Relaxed structures: P21/m Zn3Mo2O9(001) on Pnma YF3(101)

1 cell of Zn3Mo2O9(001) on 1 of YF3(101), with [010] along [010]; the film is strained by −0.2% and −3.6% in the plane and +2.3% along its normal. The learned potential PET-MAD placed the film on the substrate, for up to three pairs of terminations. DFT then relaxed up to 6 Å on each side of the interface, with the rest of the substrate held and the rest of the film rigid, and the same atoms of each slab alone.

The interface (72 F, 12 Mo, 54 O, 24 Y and 18 Zn atoms), relaxed in r2SCAN+rVV10:
180
Lattice="6.835 0 0 0 7.7075 0 0 0 60.48" pbc="T T F"
F 1.708 5.775 7.937
F 1.711 2.042 8.477
F 3.787 0.319 8.7
F 6.468 0.318 8.699
Y 1.709 4.046 9.274
Y 1.708 7.634 9.37
F 3.89 3.416 9.492
F 6.363 3.417 9.491
Y 5.126 1.412 10.046
F 0.333 5.754 10.054
F 3.086 5.755 10.054
Y 5.126 4.994 10.669
F 0.44 1.247 10.887
F 2.978 1.247 10.888
F 5.129 7.212 11.278
F 1.71 3.67 11.463
F 5.128 2.976 11.833
F 1.708 7.031 12.162
F 3.86 5.313 12.5
F 6.392 5.312 12.501
Y 1.708 1.484 12.761
F 3.862 0.91 13.31
F 6.391 0.91 13.31
Y 1.708 5.082 13.276
F 0.431 3.228 13.675
F 2.986 3.228 13.675
Y 5.126 6.762 13.747
Y 5.126 2.603 14.196
F 0.431 6.507 14.519
F 2.986 6.507 14.519
F 5.126 4.795 14.914
F 1.709 1.163 15.065
F 5.126 0.525 15.524
F 1.709 4.601 15.675
F 3.849 2.889 16.07
F 6.404 2.889 16.07
Y 1.709 6.794 16.394
Y 1.709 2.634 16.843
F 3.849 6.168 16.914
F 6.404 6.168 16.914
F 0.431 0.785 17.262
F 2.986 0.785 17.262
Y 5.126 4.319 17.333
Y 5.126 0.159 17.782
F 0.431 4.064 18.106
F 2.986 4.064 18.106
F 5.126 2.352 18.5
F 1.709 6.427 18.651
F 5.126 5.79 19.111
F 1.709 2.158 19.262
F 3.849 0.446 19.656
F 6.404 0.446 19.656
Y 1.709 4.35 19.98
Y 1.709 0.191 20.429
F 3.849 3.725 20.5
F 6.404 3.725 20.5
F 0.431 6.049 20.848
F 2.986 6.049 20.848
Y 5.126 1.875 20.92
Y 5.126 5.423 21.369
F 0.431 1.62 21.692
F 2.986 1.62 21.692
F 5.126 7.616 22.087
F 1.709 3.984 22.238
F 5.126 3.346 22.697
F 1.709 7.422 22.848
F 3.849 5.71 23.243
F 6.404 5.71 23.243
Y 1.709 1.907 23.567
Y 1.709 5.461 24.027
F 3.845 1.283 24.1
F 6.409 1.283 24.099
F 0.444 3.604 24.436
F 2.974 3.604 24.436
Y 5.127 7.132 24.51
Y 5.127 2.99 24.95
F 0.434 6.891 25.287
F 2.986 6.89 25.287
F 5.128 5.17 25.669
F 1.71 1.516 25.908
F 5.127 0.863 26.302
F 1.71 5.015 26.458
F 3.857 3.219 26.795
F 6.396 3.216 26.794
Y 1.711 7.212 27.18
Y 1.71 3.093 27.62
F 3.83 6.534 27.695
F 6.427 6.536 27.694
Y 5.128 4.62 28.139
F 0.433 1.188 28.243
F 2.99 1.188 28.241
Y 5.129 0.503 28.527
F 0.365 4.211 28.921
F 3.055 4.204 28.929
F 5.13 2.648 29.273
O 1.716 6.743 29.463
F 5.131 6.102 29.844
O 5.138 0.734 30.847
Mo 1.722 7.183 31.137
O 1.73 1.238 31.251
O 6.605 3.43 31.549
Mo 5.142 2.403 31.635
O 3.683 3.438 31.562
Zn 1.726 3.086 31.725
Zn 5.139 6.663 31.774
O 0.31 6.491 31.966
O 3.133 6.483 31.962
O 5.147 1.9 33.27
O 1.723 4.06 33.402
Zn 0.026 4.882 33.525
Zn 3.423 4.876 33.519
O 5.141 5.658 33.491
O 1.726 1.025 34.666
Zn 1.724 2.942 35.053
O 3.714 3.366 35.093
O 6.569 3.366 35.092
O 0.324 6.267 35.155
O 3.123 6.264 35.156
Zn 5.14 6.588 35.281
Mo 1.725 7.252 35.62
O 5.139 0.779 35.667
Mo 5.142 2.54 35.77
O 1.721 3.079 36.985
O 5.141 5.961 37.16
O 1.721 7.614 37.339
O 5.147 2.798 37.507
Mo 1.725 3.328 38.722
Mo 5.14 6.325 38.879
O 1.731 5.053 39.03
Zn 1.726 6.997 39.226
O 3.731 7.29 39.347
O 6.558 7.276 39.35
O 0.315 2.6 39.513
O 3.135 2.597 39.511
Zn 5.144 2.927 39.478
O 5.133 4.852 39.834
O 1.725 0.202 40.987
Zn 0.012 0.985 41.044
Zn 3.432 0.998 41.042
O 5.143 1.785 41.1
O 1.729 4.838 42.254
Zn 1.726 6.762 42.605
O 3.734 7.095 42.572
O 6.553 7.085 42.566
O 0.313 2.403 42.743
O 3.134 2.399 42.745
Zn 5.142 2.691 42.866
O 5.134 4.634 43.059
Mo 1.725 3.365 43.21
Mo 5.142 6.36 43.361
O 1.721 6.899 44.575
O 5.141 2.074 44.75
O 1.721 3.727 44.929
O 5.147 6.618 45.097
Mo 1.725 7.148 46.313
Mo 5.14 2.438 46.47
O 1.731 1.166 46.62
Zn 1.725 3.127 46.765
O 3.747 3.425 46.922
O 6.541 3.413 46.928
O 0.324 6.397 47.09
O 3.124 6.39 47.09
Zn 5.142 6.713 47.055
O 5.132 0.943 47.41
O 1.723 4.008 48.518
Zn 6.828 4.735 48.746
Zn 3.445 4.753 48.742
O 5.142 5.592 48.688
O 1.717 0.661 49.744
Zn 1.723 2.543 49.795
O 3.65 3.009 50.116
O 6.629 3.009 50.112
Zn 5.141 6.601 50.354
O 3.22 6.009 50.545
O 0.222 6.003 50.552
Mo 1.72 6.983 50.864
Mo 5.139 2.415 50.969
O 5.14 0.636 51.06
O 1.722 7.57 52.442
O 5.141 3.063 52.523

The strained slab of P21/m Zn3Mo2O9(001) alone (12 Mo, 54 O and 18 Zn atoms), relaxed in r2SCAN+rVV10:
84
Lattice="6.835 0 0 0 7.7075 0 0 0 36" pbc="T T F"
O 1.724 6.669 6.516
O 5.143 2.108 6.602
O 1.726 1.36 7.997
Mo 1.726 7.289 8.081
Mo 5.144 2.709 8.175
O 3.649 3.693 8.492
O 6.638 3.693 8.492
Zn 1.726 3.109 8.679
O 0.242 6.684 8.934
O 3.211 6.684 8.932
O 5.144 1.329 9.306
Zn 5.144 7.154 9.274
Zn 0.034 4.947 10.301
Zn 3.417 4.948 10.3
O 1.726 4.104 10.354
O 5.143 5.677 10.525
O 1.726 1.038 11.626
O 6.541 3.3 11.944
Zn 1.725 2.976 11.984
O 3.743 3.303 11.95
O 0.333 6.264 12.115
O 3.119 6.264 12.116
Zn 5.144 6.556 12.284
O 5.141 0.802 12.428
Mo 1.726 7.254 12.573
Mo 5.143 2.542 12.724
O 1.722 3.081 13.938
O 5.142 5.963 14.114
O 1.723 7.616 14.293
O 5.148 2.8 14.461
Mo 1.726 3.33 15.676
Mo 5.141 6.327 15.833
O 1.732 5.055 15.983
Zn 1.727 6.999 16.18
O 3.732 7.292 16.3
O 6.559 7.278 16.303
Zn 5.145 2.929 16.432
O 0.316 2.603 16.466
O 3.136 2.599 16.464
O 5.135 4.854 16.788
O 1.726 0.204 17.94
Zn 0.013 0.987 17.997
Zn 3.433 1 17.995
O 5.144 1.787 18.054
O 1.73 4.84 19.207
O 3.735 7.097 19.525
O 6.554 7.087 19.519
Zn 1.728 6.764 19.558
O 0.315 2.405 19.697
O 3.135 2.401 19.698
Zn 5.143 2.693 19.82
O 5.135 4.636 20.013
Mo 1.726 3.367 20.163
Mo 5.143 6.362 20.314
O 1.722 6.901 21.528
O 5.142 2.076 21.704
O 1.723 3.729 21.883
O 5.148 6.62 22.051
Mo 1.726 7.151 23.266
Mo 5.141 2.44 23.423
O 1.732 1.168 23.573
Zn 1.726 3.129 23.718
O 3.748 3.427 23.876
O 6.542 3.415 23.882
O 0.325 6.399 24.044
O 3.126 6.393 24.043
Zn 5.143 6.715 24.008
O 5.133 0.945 24.363
O 1.724 4.011 25.472
O 5.143 5.594 25.641
Zn 6.829 4.737 25.7
Zn 3.446 4.755 25.696
O 1.718 0.664 26.697
Zn 1.724 2.546 26.749
O 3.651 3.011 27.07
O 6.63 3.011 27.066
Zn 5.143 6.603 27.308
O 0.223 6.006 27.506
O 3.222 6.011 27.498
Mo 1.721 6.985 27.817
Mo 5.141 2.417 27.922
O 5.141 0.638 28.014
O 1.723 7.572 29.395
O 5.143 3.066 29.476

The interface (72 F, 12 Mo, 54 O, 24 Y and 18 Zn atoms), relaxed in r2SCAN+rVV10:
180
Lattice="6.835 0 0 0 7.7075 0 0 0 57.6" pbc="T T F"
F 1.708 5.775 6.814
F 1.711 2.042 7.354
F 3.787 0.319 7.577
F 6.468 0.318 7.577
Y 1.709 4.046 8.151
Y 1.708 7.634 8.248
F 3.89 3.416 8.369
F 6.363 3.417 8.369
Y 5.126 1.412 8.923
F 0.333 5.754 8.932
F 3.086 5.755 8.931
Y 5.126 4.994 9.546
F 0.44 1.247 9.764
F 2.978 1.247 9.765
F 5.129 7.212 10.156
F 1.71 3.67 10.34
F 5.128 2.976 10.711
F 1.708 7.031 11.039
F 3.86 5.313 11.377
F 6.392 5.312 11.378
Y 1.708 1.484 11.639
F 3.862 0.91 12.188
F 6.391 0.91 12.187
Y 1.708 5.082 12.153
F 0.431 3.228 12.553
F 2.986 3.228 12.553
Y 5.126 6.762 12.624
Y 5.126 2.603 13.073
F 0.431 6.507 13.397
F 2.986 6.507 13.397
F 5.126 4.795 13.791
F 1.709 1.163 13.943
F 5.126 0.525 14.402
F 1.709 4.601 14.553
F 3.849 2.889 14.948
F 6.404 2.889 14.948
Y 1.709 6.794 15.271
Y 1.709 2.634 15.72
F 3.849 6.168 15.791
F 6.404 6.168 15.791
F 0.431 0.785 16.139
F 2.986 0.785 16.139
Y 5.126 4.319 16.211
Y 5.126 0.159 16.66
F 0.431 4.064 16.983
F 2.986 4.064 16.983
F 5.126 2.352 17.378
F 1.709 6.427 17.529
F 5.126 5.79 17.988
F 1.709 2.158 18.139
F 3.849 0.446 18.534
F 6.404 0.446 18.534
Y 1.709 4.35 18.858
Y 1.709 0.191 19.307
F 3.849 3.725 19.378
F 6.404 3.725 19.378
F 0.431 6.049 19.726
F 2.986 6.049 19.726
Y 5.126 1.875 19.797
Y 5.126 5.423 20.246
F 0.431 1.62 20.57
F 2.986 1.62 20.57
F 5.126 7.616 20.964
F 1.709 3.984 21.116
F 5.126 3.346 21.575
F 1.709 7.422 21.726
F 3.849 5.71 22.12
F 6.404 5.71 22.12
Y 1.709 1.907 22.444
F 3.836 1.265 22.932
F 6.418 1.262 22.936
Y 1.708 5.486 22.963
F 0.44 3.617 23.32
F 2.977 3.618 23.321
Y 5.125 7.102 23.349
Y 5.129 2.973 23.778
F 0.403 6.839 24.296
F 3.007 6.842 24.278
F 5.133 5.139 24.563
F 1.704 1.514 24.714
F 5.12 0.848 25.013
F 1.71 4.957 25.378
F 3.873 3.11 25.651
F 6.39 3.102 25.657
Y 1.722 7.04 26.349
Y 1.718 2.983 26.42
F 3.869 6.49 26.764
F 6.404 6.507 26.834
F 2.945 1.133 27.039
Y 5.127 4.534 26.999
F 0.5 1.133 27.087
Y 5.141 0.732 27.16
F 0.429 4.196 27.739
F 3.009 4.189 27.736
F 5.154 2.621 28.044
O 1.723 6.67 28.795
O 5.141 5.125 29.14
F 4.818 7.702 29.061
Zn 0.112 5.792 29.316
Zn 3.379 5.893 29.335
O 5.021 1.996 30.673
Zn 5.107 3.922 30.708
O 3.09 4.327 30.749
O 0.292 4.309 30.769
O 6.594 7.199 30.863
O 1.709 1.803 31.001
Zn 1.679 7.575 30.968
O 3.58 7.103 31.097
Mo 5.081 0.376 31.308
Mo 1.706 3.495 31.477
O 5.098 3.972 32.717
O 1.617 6.883 32.891
O 5.178 0.636 33.026
O 1.705 3.624 33.22
Mo 5.096 4.243 34.446
Mo 1.676 7.24 34.603
O 5.102 5.968 34.753
Zn 5.097 0.204 34.95
O 0.267 0.497 35.07
O 3.094 0.484 35.073
O 3.686 3.516 35.236
O 6.506 3.512 35.234
Zn 1.68 3.842 35.202
O 1.67 5.767 35.558
O 5.096 1.117 36.71
Zn 3.384 1.9 36.767
Zn 6.803 1.913 36.765
O 1.68 2.7 36.824
O 5.101 5.753 37.977
O 0.271 0.302 38.295
O 3.089 0.292 38.289
Zn 5.098 7.677 38.328
O 3.685 3.318 38.467
O 6.505 3.314 38.468
Zn 1.679 3.606 38.59
O 1.67 5.549 38.783
Mo 5.096 4.28 38.933
Mo 1.678 7.275 39.084
O 5.093 0.107 40.298
O 1.677 2.989 40.474
O 5.093 4.642 40.653
O 1.683 7.533 40.821
Mo 5.096 0.356 42.036
Mo 1.676 3.353 42.193
O 5.102 2.081 42.343
Zn 5.097 4.025 42.54
O 0.267 4.318 42.66
O 3.094 4.304 42.663
O 3.686 7.336 42.827
O 6.506 7.332 42.824
Zn 1.68 7.662 42.792
O 1.67 1.88 43.148
O 5.096 4.938 44.3
Zn 3.384 5.721 44.357
Zn 6.803 5.734 44.355
O 1.68 6.521 44.414
O 5.101 1.866 45.567
O 0.269 4.099 45.809
O 3.091 4.094 45.806
Zn 5.098 3.799 45.938
O 3.695 7.085 46.095
O 6.497 7.083 46.1
Zn 1.679 7.35 46.239
O 1.675 1.589 46.251
Mo 5.096 0.38 46.508
Mo 1.679 3.316 46.538
O 5.092 3.888 47.927
O 5.092 0.79 48.214
O 1.681 6.961 48.188
O 1.681 3.604 48.255
Mo 5.094 4.068 49.677
Mo 1.679 7.192 49.931
Zn 5.097 0.034 50.008
O 5.099 5.796 50.011
Zn 1.675 3.743 50.179
O 0.178 0.327 50.408
O 3.183 0.32 50.413
O 3.608 3.37 50.375
O 6.579 3.366 50.374
O 1.673 5.608 50.693

The strained slab of P21/m Zn3Mo2O9(001) alone (12 Mo, 54 O and 18 Zn atoms), relaxed in r2SCAN+rVV10:
84
Lattice="6.835 0 0 0 7.7075 0 0 0 34.56" pbc="T T F"
O 5.101 5.13 6.516
O 1.683 6.47 6.613
Zn 3.389 5.784 6.697
Zn 6.812 5.784 6.697
O 5.097 1.972 7.759
Zn 5.1 3.9 8.058
O 0.283 4.166 8.084
O 3.082 4.167 8.083
O 3.701 7.217 8.279
O 6.499 7.22 8.275
Zn 1.683 7.448 8.331
O 1.684 1.68 8.562
Mo 5.1 0.507 8.722
Mo 1.683 3.408 8.864
O 5.102 3.965 10.058
O 1.683 6.85 10.237
O 5.101 0.893 10.431
O 1.684 3.701 10.585
Mo 5.104 4.238 11.79
Mo 1.684 7.235 11.947
O 5.11 5.963 12.097
Zn 5.105 0.199 12.293
O 0.275 0.493 12.414
O 3.102 0.479 12.417
Zn 1.687 3.837 12.545
O 3.694 3.511 12.58
O 6.514 3.507 12.578
O 1.677 5.762 12.902
O 5.104 1.112 14.054
Zn 3.391 1.895 14.111
Zn 6.811 1.908 14.109
O 1.687 2.695 14.167
O 5.108 5.748 15.321
O 0.278 0.297 15.639
O 3.096 0.287 15.633
Zn 5.105 7.672 15.672
O 3.692 3.313 15.81
O 6.513 3.309 15.812
Zn 1.686 3.601 15.934
O 1.678 5.544 16.126
Mo 5.104 4.275 16.277
Mo 1.686 7.27 16.428
O 5.1 0.102 17.642
O 1.685 2.984 17.817
O 5.1 4.637 17.997
O 1.691 7.528 18.164
Mo 5.104 0.351 19.38
Mo 1.684 3.348 19.537
O 5.11 2.076 19.687
Zn 5.105 4.02 19.884
O 0.275 4.313 20.004
O 3.102 4.299 20.007
Zn 1.687 7.657 20.135
O 3.694 7.331 20.17
O 6.514 7.327 20.168
O 1.677 1.875 20.492
O 5.104 4.933 21.644
Zn 3.391 5.716 21.701
Zn 6.811 5.729 21.699
O 1.687 6.516 21.758
O 5.108 1.861 22.911
O 3.099 4.089 23.15
O 0.277 4.094 23.152
Zn 5.105 3.794 23.282
O 3.703 7.08 23.439
O 6.505 7.078 23.444
O 1.683 1.584 23.595
Zn 1.687 7.345 23.583
Mo 5.104 0.375 23.851
Mo 1.687 3.311 23.881
O 5.099 3.883 25.27
O 1.689 6.956 25.532
O 5.1 0.785 25.558
O 1.689 3.599 25.599
Mo 5.102 4.063 27.021
Mo 1.687 7.187 27.274
Zn 5.105 0.029 27.352
O 5.107 5.791 27.355
Zn 1.683 3.738 27.523
O 3.616 3.365 27.719
O 6.586 3.361 27.717
O 0.186 0.322 27.752
O 3.191 0.315 27.756
O 1.681 5.603 28.037

The interface (72 F, 12 Mo, 54 O, 24 Y and 18 Zn atoms), relaxed in r2SCAN+rVV10:
180
Lattice="6.835 0 0 0 7.7075 0 0 0 60.48" pbc="T T F"
F 1.708 5.775 7.846
F 1.711 2.042 8.386
F 3.787 0.319 8.609
F 6.468 0.318 8.609
Y 1.709 4.046 9.183
Y 1.708 7.634 9.279
F 3.89 3.416 9.401
F 6.363 3.417 9.4
Y 5.126 1.412 9.955
F 0.333 5.754 9.963
F 3.086 5.755 9.963
Y 5.126 4.994 10.578
F 0.44 1.247 10.796
F 2.978 1.247 10.797
F 5.129 7.212 11.188
F 1.71 3.67 11.372
F 5.128 2.976 11.742
F 1.708 7.031 12.071
F 3.86 5.313 12.409
F 6.392 5.312 12.41
Y 1.708 1.484 12.67
F 3.862 0.91 13.219
F 6.391 0.91 13.219
Y 1.708 5.082 13.185
F 0.431 3.228 13.585
F 2.986 3.228 13.585
Y 5.126 6.762 13.656
Y 5.126 2.603 14.105
F 0.431 6.507 14.429
F 2.986 6.507 14.429
F 5.126 4.795 14.823
F 1.709 1.163 14.974
F 5.126 0.525 15.434
F 1.709 4.601 15.585
F 3.849 2.889 15.979
F 6.404 2.889 15.979
Y 1.709 6.794 16.303
Y 1.709 2.634 16.752
F 3.849 6.168 16.823
F 6.404 6.168 16.823
F 0.431 0.785 17.171
F 2.986 0.785 17.171
Y 5.126 4.319 17.242
Y 5.126 0.159 17.691
F 0.431 4.064 18.015
F 2.986 4.064 18.015
F 5.126 2.352 18.41
F 1.709 6.427 18.561
F 5.126 5.79 19.02
F 1.709 2.158 19.171
F 3.849 0.446 19.566
F 6.404 0.446 19.566
Y 1.709 4.35 19.889
Y 1.709 0.191 20.338
F 3.849 3.725 20.41
F 6.404 3.725 20.41
Y 5.126 1.875 20.829
F 0.431 6.049 20.757
F 2.986 6.049 20.757
Y 5.126 5.423 21.278
F 0.431 1.62 21.601
F 2.986 1.62 21.601
F 5.126 7.616 21.996
F 1.709 3.984 22.147
F 5.126 3.346 22.606
F 1.709 7.422 22.757
F 3.849 5.71 23.152
F 6.404 5.71 23.152
Y 1.709 1.907 23.476
Y 1.708 5.448 23.922
F 3.846 1.283 24.019
F 6.406 1.283 24.019
F 0.441 3.6 24.331
F 2.976 3.6 24.331
Y 5.126 7.135 24.423
Y 5.126 2.988 24.867
F 0.438 6.897 25.175
F 2.978 6.898 25.174
F 5.126 5.178 25.597
F 1.708 1.51 25.816
F 5.127 0.819 26.245
F 1.708 5.017 26.344
F 3.836 3.202 26.686
F 6.416 3.204 26.687
Y 1.708 7.241 27.009
Y 1.708 3.093 27.56
F 3.755 6.539 27.626
F 6.499 6.536 27.631
Y 5.126 4.603 28.051
F 0.469 1.135 28.193
F 2.946 1.135 28.193
Y 5.125 0.497 28.515
F 0.373 4.249 28.813
F 3.042 4.256 28.807
F 5.122 2.615 29.036
F 5.121 6.162 29.665
O 5.114 0.784 30.886
O 3.631 3.283 31.441
O 6.585 3.289 31.449
O 0.258 6.309 31.578
O 3.133 6.314 31.573
Zn 5.113 6.593 31.618
O 1.69 1.101 31.712
Mo 5.109 2.37 31.778
Zn 1.69 3.045 31.764
Mo 1.695 7.104 32.216
O 5.105 2.025 33.494
O 1.695 3.751 33.576
O 5.111 6.696 33.552
O 1.698 7.028 33.975
Mo 5.112 6.208 35.227
Mo 1.691 3.287 35.266
O 5.113 4.453 35.328
Zn 5.11 2.51 35.488
O 0.287 2.268 35.653
O 3.098 2.274 35.66
Zn 1.696 6.694 35.881
O 3.718 6.929 36.041
O 6.507 6.931 36.039
O 1.685 4.768 36.211
Zn 3.4 0.927 37.42
Zn 6.819 0.914 37.418
O 5.112 1.71 37.363
O 1.695 0.127 37.477
O 5.116 4.781 38.63
O 0.286 2.525 38.948
O 3.104 2.534 38.942
Zn 5.114 2.858 38.981
O 3.7 7.216 39.12
O 6.521 7.22 39.121
Zn 1.694 6.929 39.243
O 1.686 4.985 39.436
Mo 5.112 6.255 39.586
Mo 1.694 3.259 39.737
O 5.108 2.72 40.951
O 1.693 7.545 41.127
O 5.109 5.892 41.306
O 1.699 3.001 41.474
Mo 5.112 2.471 42.689
Mo 1.692 7.181 42.846
O 5.118 0.746 42.996
Zn 5.113 6.51 43.193
O 0.283 6.216 43.313
O 3.11 6.23 43.316
Zn 1.696 2.872 43.445
O 3.702 3.198 43.48
O 6.522 3.202 43.477
O 1.685 0.947 43.801
Zn 3.4 4.814 45.01
Zn 6.819 4.801 45.008
O 5.112 5.597 44.953
O 1.695 4.014 45.067
O 5.116 0.96 46.22
O 0.286 6.411 46.539
O 3.104 6.421 46.532
Zn 5.114 6.745 46.571
O 3.7 3.396 46.71
O 6.521 3.399 46.711
Zn 1.694 3.108 46.833
O 1.686 1.165 47.026
Mo 5.112 2.434 47.176
Mo 1.694 7.146 47.327
O 5.105 6.583 48.532
O 1.695 3.811 48.683
O 5.108 2.044 48.884
O 1.7 6.886 49.057
Mo 5.113 6.315 50.26
Mo 1.692 3.417 50.391
O 5.127 4.591 50.574
O 0.294 2.422 50.832
O 3.099 2.437 50.84
Zn 5.113 2.655 50.788
O 3.711 7.061 51.044
O 6.513 7.075 51.034
Zn 1.694 6.806 51.06
O 1.682 4.882 51.353
Zn 3.403 0.991 52.438
Zn 6.821 0.991 52.437
O 5.112 1.666 52.499
O 1.695 0.339 52.595

The strained slab of P21/m Zn3Mo2O9(001) alone (12 Mo, 54 O and 18 Zn atoms), relaxed in r2SCAN+rVV10:
84
Lattice="6.835 0 0 0 7.7075 0 0 0 34.56" pbc="T T F"
O 5.106 0.801 6.514
O 3.607 3.226 6.795
O 6.608 3.225 6.796
O 0.207 6.273 6.836
O 3.174 6.271 6.84
Zn 5.108 6.64 7.026
O 1.691 0.991 7.243
Zn 1.69 2.936 7.196
Mo 5.107 2.384 7.278
Mo 1.69 6.965 7.546
O 5.113 6.492 8.949
O 5.106 2.158 9.02
O 1.692 3.681 8.997
O 1.688 6.756 9.292
Mo 1.689 3.273 10.705
Mo 5.108 6.207 10.668
Zn 5.108 2.533 10.974
O 5.104 4.48 10.962
O 0.291 2.261 11.113
O 3.088 2.265 11.119
Zn 1.692 6.691 11.275
O 3.7 7 11.392
O 6.516 6.996 11.399
O 1.684 4.76 11.644
O 5.11 1.702 12.797
O 1.693 0.119 12.91
Zn 3.398 0.919 12.854
Zn 6.817 0.906 12.851
O 5.114 4.773 14.064
O 0.284 2.517 14.382
O 3.103 2.527 14.376
Zn 5.112 2.85 14.415
O 3.698 7.209 14.553
O 6.519 7.212 14.555
Zn 1.692 6.921 14.676
O 1.684 4.978 14.869
Mo 5.11 6.247 15.02
Mo 1.692 3.251 15.17
O 5.106 2.712 16.385
O 1.691 7.538 16.56
O 5.107 5.884 16.739
O 1.697 2.993 16.907
Mo 5.11 2.463 18.122
Mo 1.69 7.174 18.279
O 5.116 0.738 18.43
Zn 5.111 6.502 18.626
O 0.281 6.209 18.747
O 3.108 6.223 18.75
Zn 1.694 2.865 18.878
O 3.7 3.191 18.913
O 6.52 3.195 18.911
O 1.684 0.939 19.235
Zn 3.398 4.806 20.444
Zn 6.817 4.793 20.442
O 5.11 5.589 20.387
O 1.693 4.006 20.5
O 5.114 0.953 21.654
O 0.284 6.404 21.972
O 3.103 6.414 21.966
Zn 5.112 6.737 22.005
O 3.698 3.388 22.143
O 6.519 3.392 22.145
Zn 1.692 3.1 22.266
O 1.684 1.157 22.459
Mo 5.11 2.427 22.61
Mo 1.692 7.138 22.761
O 5.103 6.575 23.966
O 1.693 3.803 24.117
O 5.106 2.037 24.317
O 1.698 6.879 24.49
Mo 5.111 6.308 25.693
Mo 1.69 3.41 25.825
O 5.125 4.584 26.008
Zn 5.111 2.647 26.221
O 0.292 2.414 26.265
O 3.097 2.43 26.273
Zn 1.692 6.798 26.494
O 3.709 7.054 26.478
O 6.511 7.067 26.467
O 1.68 4.875 26.786
Zn 3.401 0.984 27.872
Zn 6.819 0.984 27.87
O 5.11 1.659 27.932
O 1.693 0.332 28.028
